Relaxed surfaces of ZrNiGe (Pnma)

Miller indices refer to the conventional cell with roughly a = 6.6 Å, b = 3.9 Å, c = 7.2 Å. A slab's termination, or an adsorbate's site, needn't be the most stable one. Unless it was free, the lattice is the bulk crystal's, which may come from another functional.

A (101) slab (12 Ge, 12 Ni and 12 Zr atoms), relaxed in r2SCAN:
36
Lattice="3.879 0 0 0 9.8355 0 0 0 28.1488" pbc="T T F"
Ge 0.97 9.82 7.769
Zr 2.909 1.889 7.922
Zr 0.97 6.9 7.885
Ge 0.97 3.818 8.427
Ni 2.909 5.078 8.424
Ni 2.909 8.768 8.408
Ni 0.97 1.646 9.698
Ge 2.909 6.924 9.867
Ni 0.97 5.631 10.255
Zr 0.97 8.741 10.625
Zr 2.909 3.668 10.683
Ge 2.909 0.899 10.862
Ge 0.97 4.491 12.466
Zr 2.909 6.501 12.552
Zr 0.97 1.72 12.664
Ni 2.909 9.577 13.097
Ge 0.97 8.25 13.414
Ni 2.909 3.86 13.685
Ni 0.97 5.975 14.464
Ge 2.909 1.586 14.734
Ni 0.97 0.259 15.052
Zr 2.909 8.116 15.485
Zr 0.97 3.335 15.597
Ge 2.909 5.344 15.682
Ge 0.97 8.937 17.286
Zr 2.909 1.094 17.524
Zr 0.97 6.168 17.465
Ni 2.909 4.205 17.894
Ge 0.97 2.912 18.281
Ni 2.909 8.189 18.451
Ni 0.97 1.067 19.741
Ni 0.97 4.758 19.725
Ge 2.909 6.018 19.722
Zr 0.97 7.946 20.227
Zr 2.909 2.935 20.264
Ge 2.909 0.015 20.379

A (211) slab (20 Ge, 20 Ni and 20 Zr atoms), relaxed in r2SCAN:
60
Lattice="8.2917 0 0 -3.6294 9.4893 0 0 0 26.417" pbc="T T F"
Ge 6.227 4.131 7.99
Ni 0.024 8.733 8.124
Ge 2.067 3.898 8.227
Zr -0.565 1.912 8.443
Zr 1.845 6.716 8.426
Ge 1.52 0.073 8.52
Zr 4.237 2.326 8.529
Ge 5.8 0.006 8.631
Ni 4.136 5.219 8.561
Zr -1.766 6.81 8.683
Ni 4.146 8.208 8.707
Ni 0.012 4.498 9.209
Ni 1.82 2.057 9.915
Ge 4.375 6.621 10.452
Ge 0.201 6.392 10.628
Zr -0.082 9.209 10.574
Ni 5.966 1.197 10.815
Zr 5.863 4.304 10.779
Ni 2.327 7.837 10.75
Zr 2.403 4.696 10.937
Ge -0.199 2.66 11.048
Zr -3.51 9.376 11.032
Ge 3.909 2.398 11.253
Ni -1.794 6.881 11.784
Ni -0.03 4.647 12.367
Ge 2.583 9.136 12.744
Ge -1.528 8.956 12.948
Zr 1.698 2.192 13.029
Ni 4.178 0.854 13.153
Zr 4.012 6.805 13.157
Ni 4.113 3.68 13.264
Zr 0.65 7.219 13.26
Zr 6.594 2.343 13.388
Ge 6.191 5.068 13.469
Ge 2.079 4.888 13.673
Ni 4.693 9.377 14.05
Ni -1.836 7.143 14.633
Ge 4.383 2.137 15.164
Ge 0.199 1.875 15.369
Zr -0.119 4.648 15.386
Zr 2.26 9.329 15.48
Zr 2.429 0.23 15.638
Ni 2.326 3.338 15.602
Ni 2.335 6.187 15.667
Zr 4.745 4.815 15.843
Ge 4.462 7.632 15.789
Ge 0.288 7.403 15.965
Ni 6.471 2.477 16.502
Ni -0.012 0.036 17.208
Ni 0.517 5.816 17.71
Zr -1.863 7.214 17.734
Ge 2.492 4.529 17.786
Zr 4.055 2.209 17.888
Ge -1.52 4.462 17.897
Ni 0.527 8.805 17.856
Zr 0.565 2.623 17.974
Zr 2.817 7.308 17.991
Ge 6.225 0.637 18.19
Ni 4.638 5.291 18.293
Ge 2.065 0.404 18.427

A (112) slab (20 Ge, 20 Ni and 20 Zr atoms), relaxed in r2SCAN:
60
Lattice="7.621 0 0 -3.6721 9.9146 0 0 0 26.1777" pbc="T T F"
Ge 4.275 7.194 7.498
Ge 1.234 9.882 7.556
Ni 6.322 1.824 7.843
Zr -1.319 8.935 7.878
Zr 0.704 4.036 8.012
Ni 3.552 5.081 8.26
Ni -1.151 6.249 8.305
Ge 0.974 1.352 8.517
Zr 1.583 7.271 8.493
Zr 3.557 2.226 8.564
Ge 5.673 4.031 8.569
Ni 3.394 9.317 8.676
Ni 0.819 9.583 9.959
Ge 2.13 5.052 10.077
Ge -0.63 7.709 10.176
Zr 6.379 1.781 10.302
Zr 4.362 6.775 10.279
Ni 1.649 2.756 10.577
Ni 4.302 3.96 10.622
Zr -0.487 4.976 10.885
Zr 1.546 0.007 10.957
Ge 2.918 9.007 11.059
Ge 3.776 1.701 11.268
Ni 1.463 7.111 11.279
Ni -1.152 7.28 12.441
Ge 0.162 2.817 12.477
Ge 4.961 5.424 12.587
Zr 2.373 4.49 12.769
Zr 0.723 9.4 12.782
Ni 7.329 0.529 13.049
Ni 2.266 1.72 13.128
Zr 5.2 2.764 13.396
Zr 3.551 7.674 13.408
Ge 0.963 6.739 13.591
Ni -0.545 4.883 13.737
Ge -1.86 9.347 13.701
Ge 5.819 0.548 14.909
Ni 4.461 5.053 14.899
Ge 3.005 3.156 15.119
Zr 0.429 2.242 15.22
Zr -1.21 7.188 15.293
Ni 1.621 8.203 15.556
Ni -3.347 9.407 15.6
Zr 3.217 0.468 15.876
Zr 1.562 5.388 15.898
Ge -1.068 4.455 16.002
Ge 3.793 7.112 16.101
Ni 5.105 2.581 16.219
Ni 2.529 2.847 17.502
Zr 6.039 0.023 17.613
Ge 0.251 8.132 17.608
Ge 1 0.897 17.661
Zr 4.34 4.892 17.685
Ni -0.546 5.915 17.872
Ni 2.371 7.083 17.918
Zr -2.402 8.128 18.166
Ni 3.273 0.424 18.334
Zr -0.379 3.229 18.3
Ge 4.69 2.282 18.622
Ge 1.648 4.969 18.68

A (013) slab (24 Ge, 24 Ni and 24 Zr atoms), relaxed in r2SCAN:
72
Lattice="6.5599 0 0 0 13.7524 0 0 0 26.0618" pbc="T T F"
Ge 1.548 3.652 7.503
Ge 1.732 10.528 7.503
Zr 6.542 1.392 7.768
Zr 3.298 8.268 7.768
Ge 5.076 6.219 7.858
Ge 4.764 13.095 7.858
Ni 0.918 5.881 8.037
Ni 2.362 12.757 8.037
Ni 5.831 3.963 8.128
Ni 4.009 10.839 8.128
Zr 3.299 1.65 8.274
Zr 6.541 8.526 8.274
Zr 3.193 4.838 9.41
Zr 0.087 11.714 9.41
Ge 1.472 0.4 9.827
Ni 0.974 2.749 9.836
Ge 1.808 7.276 9.827
Ni 2.306 9.625 9.836
Ge 5.044 2.872 10.049
Ge 4.796 9.748 10.049
Ni 5.603 0.538 10.079
Ni 4.237 7.414 10.079
Zr 6.44 5.334 10.328
Zr 3.4 12.21 10.328
Zr 3.184 1.602 11.639
Zr 0.096 8.478 11.639
Ge 1.8 4.002 11.819
Ge 1.48 10.878 11.819
Ni 2.396 6.286 11.863
Ni 0.884 13.163 11.863
Ni 4.244 4.174 12.076
Ni 5.596 11.05 12.076
Ge 4.816 6.519 12.231
Ge 5.024 13.396 12.231
Zr 6.457 2.054 12.344
Zr 3.383 8.93 12.344
Zr 0.103 5.134 13.717
Zr 3.177 12.01 13.717
Ge 1.744 0.668 13.83
Ge 1.536 7.544 13.83
Ni 2.316 3.014 13.986
Ni 0.964 9.89 13.986
Ni 4.164 0.901 14.199
Ge 4.76 3.186 14.242
Ni 5.676 7.777 14.199
Ge 5.08 10.062 14.242
Zr 3.376 5.586 14.423
Zr 6.464 12.462 14.423
Zr 0.12 1.854 15.734
Zr 3.16 8.73 15.734
Ge 1.516 4.316 16.013
Ni 0.957 6.65 15.983
Ge 1.764 11.192 16.013
Ni 2.323 13.526 15.983
Ni 5.586 4.439 16.226
Ge 5.087 6.788 16.235
Ni 4.254 11.315 16.226
Ge 4.752 13.664 16.235
Zr 3.367 2.35 16.652
Zr 6.473 9.226 16.652
Zr 3.261 5.537 17.788
Zr 0.019 12.414 17.788
Ni 0.729 3.225 17.934
Ni 2.551 10.101 17.934
Ni 5.642 1.307 18.025
Ni 4.198 8.183 18.025
Ge 1.484 0.969 18.204
Ge 1.796 7.845 18.204
Zr 0.018 5.796 18.294
Zr 3.262 12.672 18.294
Ge 5.012 3.535 18.559
Ge 4.828 10.412 18.559

A (210) slab (20 Ge, 20 Ni and 20 Zr atoms), relaxed in r2SCAN:
60
Lattice="7.3284 0 0 0 10.1597 0 0 0 26.4469" pbc="T T F"
Ge 4.536 0.366 7.449
Ge 6.457 5.445 7.449
Zr 5.868 2.811 7.786
Zr 5.124 7.89 7.786
Ni 4.194 4.978 8.326
Ni 6.799 10.058 8.326
Ni 3.243 2.168 8.488
Ni 0.421 7.248 8.488
Ge 0.866 1.773 8.713
Zr 1.421 4.474 8.748
Ge 2.798 6.853 8.713
Zr 2.243 9.554 8.748
Ge 4.477 3.375 10.072
Ge 6.516 8.455 10.072
Zr 5.078 0.684 10.214
Zr 5.914 5.763 10.214
Ni 6.879 2.776 10.593
Ni 4.113 7.856 10.593
Ni 0.488 0.181 10.812
Ni 3.176 5.261 10.812
Zr 2.225 2.267 11.233
Zr 1.439 7.347 11.233
Ge 0.815 4.658 11.419
Ge 2.849 9.738 11.419
Ge 6.516 1.247 12.525
Ge 4.477 6.327 12.525
Zr 5.077 3.64 12.701
Zr 5.916 8.72 12.701
Ni 4.126 0.694 13.12
Ni 6.866 5.774 13.12
Ni 0.462 3.113 13.327
Ni 3.202 8.192 13.327
Zr 1.412 0.166 13.746
Zr 2.252 5.246 13.746
Ge 2.851 2.559 13.922
Ge 0.813 7.639 13.922
Ge 6.513 4.228 15.028
Ge 4.479 9.308 15.028
Zr 5.889 1.539 15.214
Zr 5.104 6.619 15.214
Ni 4.153 3.626 15.635
Ni 6.84 8.706 15.635
Ni 3.215 1.031 15.854
Ni 0.449 6.111 15.854
Zr 1.414 3.123 16.233
Zr 2.25 8.203 16.233
Ge 0.813 0.431 16.375
Ge 2.851 5.511 16.375
Ge 4.53 2.033 17.734
Zr 5.908 4.412 17.699
Ge 6.462 7.113 17.734
Zr 5.085 9.492 17.699
Ni 6.907 1.638 17.958
Ni 4.086 6.718 17.958
Ni 3.135 3.908 18.121
Ni 0.529 8.988 18.121
Zr 2.204 0.996 18.661
Zr 1.46 6.076 18.661
Ge 0.872 3.441 18.998
Ge 2.792 8.521 18.998

A (212) slab (24 Ge, 24 Ni and 24 Zr atoms), relaxed in r2SCAN:
72
Lattice="9.8355 0 0 4.3752 9.1694 0 0 0 27.363" pbc="T T F"
Ge 5.937 0.311 7.544
Zr 7.729 2.417 8.005
Zr 10.603 6.935 8.291
Ge 3.495 6.738 8.365
Ni 4.741 2.067 8.467
Ge 9.743 4.329 8.459
Ni 12.574 9.041 8.469
Ni 10.235 2.012 8.863
Zr 2.681 4.189 8.9
Ni 8.468 8.677 8.961
Ge 2.701 1.44 9.322
Ge 5.887 3.853 9.387
Zr 5.402 8.478 9.364
Zr 7.711 5.908 9.731
Zr 6.131 1.028 10.326
Ni 4.648 5.653 10.257
Ni 8.287 3.253 10.381
Ge 8.892 0.901 10.484
Ni 10.255 5.21 10.734
Ge 9.703 7.543 10.766
Ni 4.079 2.861 10.889
Zr 12.465 7.476 10.957
Zr 10.921 2.606 11.386
Ge 2.775 4.754 11.597
Ge 6.004 7.026 11.626
Zr 3.295 0.051 11.763
Zr 6.124 4.289 12.254
Ni 4.652 8.872 12.333
Ni 8.293 6.488 12.442
Ge 8.883 4.166 12.537
Ge 5.302 1.722 12.809
Ni 10.254 8.563 12.849
Zr 8.074 1.585 12.998
Ni 4.109 6.183 12.988
Zr 10.9 5.853 13.458
Ge 1.637 1.137 13.68
Ge 12.574 8.032 13.683
Zr 3.311 3.316 13.905
Ni 10.102 2.987 14.375
Zr 6.137 7.584 14.365
Ni 3.957 0.606 14.514
Ge 8.909 7.447 14.554
Ge 5.328 5.003 14.826
Ni 5.918 2.681 14.921
Ni 9.559 0.298 15.03
Zr 8.087 4.88 15.109
Zr 10.916 9.118 15.6
Ge 8.207 2.143 15.737
Ge 11.436 4.415 15.766
Zr 3.29 6.564 15.977
Zr 1.746 1.693 16.406
Ni 10.132 6.308 16.474
Ge 4.508 1.626 16.597
Ni 3.956 3.96 16.629
Ge 5.319 8.269 16.879
Ni 5.924 5.916 16.982
Zr 8.08 8.142 17.037
Ni 9.562 3.516 17.106
Zr 6.499 3.262 17.632
Zr 8.808 0.691 17.999
Ge 8.324 5.317 17.976
Ge 11.51 7.73 18.041
Ni 5.743 0.493 18.402
Zr 11.529 4.981 18.463
Ni 3.976 7.157 18.5
Ni 1.637 0.128 18.894
Ge 4.468 4.84 18.904
Ni 9.47 7.103 18.895
Ge 10.716 2.432 18.998
Zr 3.607 2.234 19.072
Zr 6.482 6.752 19.358
Ge 8.273 8.858 19.819

A (102) slab (16 Ge, 16 Ni and 16 Zr atoms), relaxed in r2SCAN:
48
Lattice="3.879 0 0 0 15.0278 0 0 0 27.7029" pbc="T T F"
Ni 0.97 0.609 7.89
Zr 2.909 2.316 7.859
Ni 2.909 8.788 8.606
Ge 0.97 7.641 8.838
Zr 2.909 5.738 8.865
Ge 2.909 14.735 8.879
Ge 2.909 11.017 9.097
Ge 0.97 3.796 9.161
Zr 0.97 12.913 9.466
Ni 0.97 9.942 9.946
Zr 0.97 1.212 10.325
Ni 2.909 3.483 10.593
Ni 0.97 5.79 10.689
Zr 2.909 8.126 11.016
Ni 2.909 14.449 11.394
Zr 2.909 11.386 11.859
Ge 2.909 5.534 12.074
Ge 0.97 13.32 12.207
Ge 2.909 1.691 12.323
Ge 0.97 9.466 12.426
Zr 0.97 3.626 12.651
Ni 0.97 0.573 13.131
Zr 0.97 6.898 13.522
Ni 2.909 9.291 13.813
Ni 0.97 11.463 13.89
Zr 2.909 13.857 14.181
Ni 2.909 5.154 14.572
Zr 2.909 2.101 15.052
Ge 2.909 11.289 15.277
Ge 0.97 4.036 15.38
Ge 2.909 7.435 15.496
Ge 0.97 0.193 15.628
Zr 0.97 9.369 15.844
Ni 0.97 6.305 16.309
Zr 0.97 12.629 16.687
Ni 2.909 14.965 17.014
Ni 0.97 2.244 17.11
Zr 2.909 4.515 17.378
Ni 2.909 10.812 17.757
Zr 2.909 7.842 18.237
Ge 2.909 1.931 18.542
Ge 0.97 9.737 18.605
Ge 0.97 6.019 18.823
Zr 0.97 15.017 18.837
Ge 2.909 13.114 18.865
Ni 0.97 11.967 19.097
Zr 0.97 3.411 19.843
Ni 2.909 5.118 19.813

A (010) slab (12 Ge, 12 Ni and 12 Zr atoms), relaxed in r2SCAN:
36
Lattice="6.5599 0 0 0 7.3284 0 0 0 24.6976" pbc="T T F"
Ge 4.759 4.244 7.304
Ge 1.479 6.749 7.304
Zr 3.286 1.655 7.541
Zr 0.006 2.01 7.541
Ni 2.366 4.327 7.654
Ni 5.646 6.666 7.654
Zr 0.075 5.102 9.335
Zr 3.355 5.89 9.335
Ge 5.068 0.759 9.437
Ge 1.788 2.905 9.437
Ni 0.992 0.505 9.472
Ni 4.272 3.159 9.472
Zr 3.181 1.401 11.377
Zr 6.461 2.263 11.377
Ni 2.334 4.142 11.394
Ge 4.791 4.497 11.362
Ge 1.511 6.495 11.362
Ni 5.614 6.851 11.394
Ni 0.946 0.478 13.303
Ge 5.049 0.833 13.335
Ge 1.769 2.831 13.335
Ni 4.226 3.186 13.303
Zr 0.099 5.065 13.32
Zr 3.379 5.927 13.32
Ni 2.288 4.169 15.226
Ni 5.568 6.824 15.226
Ge 4.772 4.423 15.26
Ge 1.492 6.57 15.26
Zr 3.205 1.438 15.363
Zr 6.484 2.226 15.363
Ni 0.914 0.662 17.044
Ni 4.194 3.002 17.044
Zr 6.554 5.319 17.157
Zr 3.274 5.674 17.157
Ge 5.081 0.579 17.393
Ge 1.801 3.085 17.393

A (302) slab (24 Ge, 24 Ni and 24 Zr atoms), relaxed in r2SCAN:
72
Lattice="3.879 0 0 0 25.6023 0 0 0 27.8532" pbc="T T F"
Ge 0.97 1.202 7.7
Zr 2.909 3.141 8.121
Ni 2.909 0.507 8.792
Ge 0.97 4.858 9.068
Ge 2.909 23.583 9.107
Zr 0.97 8.035 9.166
Ni 2.909 6.123 9.315
Zr 2.909 20.669 9.387
Ge 0.97 10.941 9.618
Ni 0.97 22.342 9.656
Ni 0.97 2.352 9.845
Zr 2.909 12.817 10.11
Ni 2.909 9.833 10.169
Zr 0.97 25.086 10.393
Ge 2.909 1.501 10.985
Ge 0.97 14.597 11.005
Zr 0.97 17.698 11.034
Ge 2.909 7.641 11.085
Zr 2.909 4.261 11.227
Ni 0.97 6.279 11.218
Ni 2.909 15.875 11.274
Ge 0.97 20.513 11.308
Ni 0.97 12.21 11.829
Zr 2.909 22.59 11.807
Zr 0.97 9.251 12.209
Ni 2.909 19.823 12.419
Ge 2.909 11.191 12.733
Zr 0.97 1.967 12.873
Ni 2.909 25.512 12.881
Ge 2.909 17.419 13.032
Ge 0.97 24.148 13.023
Ge 0.97 4.718 13.147
Zr 2.909 13.969 13.169
Ni 0.97 16.011 13.177
Zr 2.909 6.671 13.625
Ni 0.97 21.675 13.561
Zr 0.97 18.931 14.228
Ni 2.909 3.927 14.292
Ni 2.909 9.591 14.676
Zr 0.97 11.633 14.684
Ge 2.909 20.884 14.706
Ge 2.909 1.454 14.83
Ge 0.97 8.183 14.821
Ni 0.97 0.09 14.972
Zr 2.909 23.636 14.98
Ge 0.97 14.411 15.12
Ni 0.97 5.779 15.434
Zr 2.909 16.351 15.644
Zr 0.97 3.012 16.046
Ni 2.909 13.393 16.024
Ge 2.909 5.09 16.545
Ni 0.97 9.727 16.579
Ni 2.909 19.324 16.635
Zr 0.97 21.341 16.626
Zr 2.909 7.904 16.819
Ge 2.909 11.005 16.848
Ge 0.97 17.961 16.768
Ge 0.97 24.101 16.868
Zr 2.909 0.517 17.46
Zr 0.97 12.785 17.743
Ni 0.97 15.77 17.684
Ni 2.909 23.25 18.009
Ni 2.909 3.26 18.197
Ge 2.909 14.662 18.235
Zr 0.97 4.933 18.467
Ni 0.97 19.479 18.538
Ge 0.97 2.02 18.746
Zr 2.909 17.567 18.687
Ge 2.909 20.745 18.786
Ni 0.97 25.095 19.061
Zr 0.97 22.462 19.733
Ge 2.909 24.401 20.153

A (201) slab (16 Ge, 16 Ni and 16 Zr atoms), relaxed in r2SCAN:
48
Lattice="3.879 0 0 0 16.0578 0 0 0 26.09" pbc="T T F"
Ge 0.97 14.733 7.523
Zr 0.97 1.773 7.81
Ni 2.909 15.95 7.859
Zr 0.97 9.181 8.127
Ni 0.97 12.358 8.241
Ge 0.97 4.621 8.539
Ge 2.909 10.99 8.55
Ni 2.909 3.437 8.863
Zr 2.909 6.503 9.102
Zr 2.909 13.802 9.372
Ge 2.909 1.241 9.734
Ni 0.97 15.917 9.724
Ge 0.97 7.955 10.497
Ni 2.909 9.365 10.51
Zr 0.97 11.339 10.691
Ni 0.97 5.58 10.85
Zr 0.97 2.72 10.971
Ge 0.97 14.114 11.425
Ge 2.909 4.562 11.731
Zr 2.909 16.001 12.12
Ni 2.909 13.063 12.254
Zr 2.909 7.25 12.403
Ni 0.97 9.291 12.572
Ge 2.909 10.64 12.646
Ge 0.97 1.408 13.444
Ni 2.909 2.758 13.518
Zr 0.97 4.799 13.687
Ni 0.97 15.043 13.836
Zr 0.97 12.106 13.97
Ge 0.97 7.487 14.359
Ge 2.909 13.992 14.665
Zr 2.909 9.328 15.119
Ni 2.909 6.468 15.24
Zr 2.909 0.71 15.399
Ni 0.97 2.684 15.58
Ge 2.909 4.094 15.593
Ge 0.97 10.807 16.356
Ni 2.909 12.189 16.366
Zr 0.97 14.305 16.718
Zr 0.97 5.546 16.988
Ni 0.97 8.611 17.227
Ge 0.97 1.059 17.54
Ge 2.909 7.427 17.551
Ni 2.909 15.749 17.849
Zr 2.909 2.868 17.963
Ni 0.97 12.156 18.231
Zr 2.909 10.276 18.28
Ge 2.909 13.374 18.567

A (203) slab (24 Ge, 24 Ni and 24 Zr atoms), relaxed in r2SCAN with the first 29 atoms held:
72
Lattice="3.879 0 0 0 24.538 0 0 0 28.2617" pbc="T T F"
Zr 0.97 1.438 12.222
Ge 2.909 11.354 12.26
Ge 2.909 15.187 12.605
Ni 2.909 3.812 12.812
Ni 0.97 10.099 12.925
Zr 0.97 13.194 12.91
Zr 2.909 20.983 13.072
Ni 2.909 24.078 13.057
Ni 0.97 5.826 13.17
Ge 0.97 18.989 13.377
Ge 0.97 22.822 13.722
Zr 2.909 8.201 13.76
Ge 2.909 1.716 14.219
Zr 0.97 16.337 14.181
Ge 2.909 5.549 14.564
Ni 2.909 18.712 14.771
Ni 0.97 0.46 14.884
Zr 0.97 3.555 14.869
Zr 2.909 11.344 15.031
Ni 2.909 14.439 15.016
Ni 0.97 20.726 15.13
Ge 0.97 9.351 15.337
Ge 0.97 13.184 15.681
Zr 2.909 23.1 15.72
Zr 0.97 6.699 16.14
Ge 2.909 16.615 16.178
Ge 2.909 20.448 16.523
Ni 2.909 9.073 16.73
Zr 0.97 18.455 16.829
Ge 0.97 23.703 8.059
Zr 0.97 20.749 8.432
Ni 2.909 22.709 8.794
Ni 2.909 18.889 9.296
Zr 2.909 15.653 9.365
Ni 0.97 0.982 9.491
Ge 0.97 13.625 9.514
Ge 0.97 17.631 9.539
Zr 2.909 2.756 9.814
Zr 0.97 10.959 10.367
Ge 2.909 20.937 10.362
Ge 2.909 0.17 10.649
Ni 2.909 13.361 10.88
Ni 0.97 19.725 11.008
Zr 0.97 22.787 10.981
Ni 2.909 9.278 11.245
Ni 0.97 15.502 11.205
Ge 0.97 4.112 11.315
Zr 2.909 6.126 11.31
Ge 0.97 8.03 11.518
Zr 2.909 17.845 11.775
Ni 2.909 4.838 16.924
Ni 0.97 15.31 17.026
Zr 2.909 1.729 17.066
Ni 0.97 11.148 17.068
Ge 0.97 24.289 17.333
Ge 0.97 3.627 17.568
Zr 2.909 13.523 17.603
Zr 0.97 21.582 18.059
Ge 2.909 6.96 18.358
Ge 2.909 10.902 18.47
Ni 0.97 5.702 18.622
Zr 0.97 8.9 18.596
Ni 2.909 23.748 18.603
Zr 2.909 16.652 18.901
Ni 2.909 19.56 18.864
Ni 0.97 1.917 19.182
Zr 2.909 4.006 19.486
Ge 0.97 18.373 19.66
Ge 2.909 1.194 20.175
Ni 0.97 20.603 20.319
Ge 2.909 21.832 20.277
Zr 0.97 23.812 20.428

A (121) slab (24 Ge, 24 Ni and 24 Zr atoms), relaxed in r2SCAN:
72
Lattice="9.8355 0 0 -1.0852 10.517 0 0 0 25.2581" pbc="T T F"
Ge 0.054 4.578 7.528
Zr 2.747 4.663 7.742
Zr 2.234 10.441 7.772
Ge 5.822 3.658 7.905
Ni -0.706 9.584 7.89
Ge 7.272 8.133 8.141
Ni 4.908 9.033 8.256
Ni 8.104 3.197 8.369
Ni 3.96 2.384 8.536
Ge 3.443 7.134 8.518
Zr 0.556 7.335 8.64
Zr 1.051 2.082 8.716
Ge 5.461 0.563 9.202
Zr 8.183 0.164 9.332
Zr 7.663 5.558 9.257
Ni 4.648 5.017 9.571
Ge 0.49 9.998 9.749
Ni 0.536 4.554 9.882
Ni 2.759 8.998 9.906
Ge 2.798 3.578 10.243
Ni 8.464 8.451 10.318
Zr 5.473 7.975 10.433
Ge 8.903 2.626 10.515
Zr 6.136 2.842 10.594
Ge -0.161 6.429 11.108
Zr 3.368 1.031 11.168
Zr 2.64 6.234 11.152
Ni 0.274 0.589 11.365
Ni 5.971 0.06 11.541
Ge 6.011 5.446 11.497
Ni 8.315 4.533 11.857
Ge 7.136 9.626 11.925
Ni 4.128 3.957 12.177
Ge 3.432 8.676 12.216
Zr 1.075 3.406 12.34
Zr 0.651 8.81 12.258
Zr 7.675 7.111 12.918
Zr 8.099 1.707 13
Ge 5.319 1.841 13.042
Ni 4.622 6.56 13.081
Ge 1.614 0.89 13.333
Ni 0.435 5.984 13.401
Ni 2.779 10.457 13.717
Ge 2.74 5.071 13.761
Ni 8.476 9.928 13.893
Zr 6.111 4.283 14.106
Zr 5.382 9.486 14.09
Ge 8.912 4.088 14.15
Zr 2.615 7.675 14.664
Ge -0.152 7.891 14.743
Zr 3.278 2.542 14.825
Ni 0.286 2.066 14.94
Ge 5.953 6.939 15.015
Ni 5.991 1.519 15.352
Ni 8.215 5.963 15.376
Ge 8.26 0.519 15.509
Ni 4.102 5.5 15.687
Zr 0.567 10.353 15.926
Zr 1.087 4.959 16.001
Ge 3.29 9.954 16.056
Zr 7.7 8.435 16.542
Zr 8.194 3.182 16.618
Ge 5.308 3.383 16.74
Ni 4.791 8.133 16.722
Ni 0.646 7.32 16.889
Ni 3.842 1.484 17.002
Ge 1.479 2.384 17.117
Ni 9.456 0.933 17.368
Ge 2.928 6.859 17.353
Zr 6.516 0.076 17.486
Zr 6.004 5.854 17.516
Ge 8.696 5.939 17.73
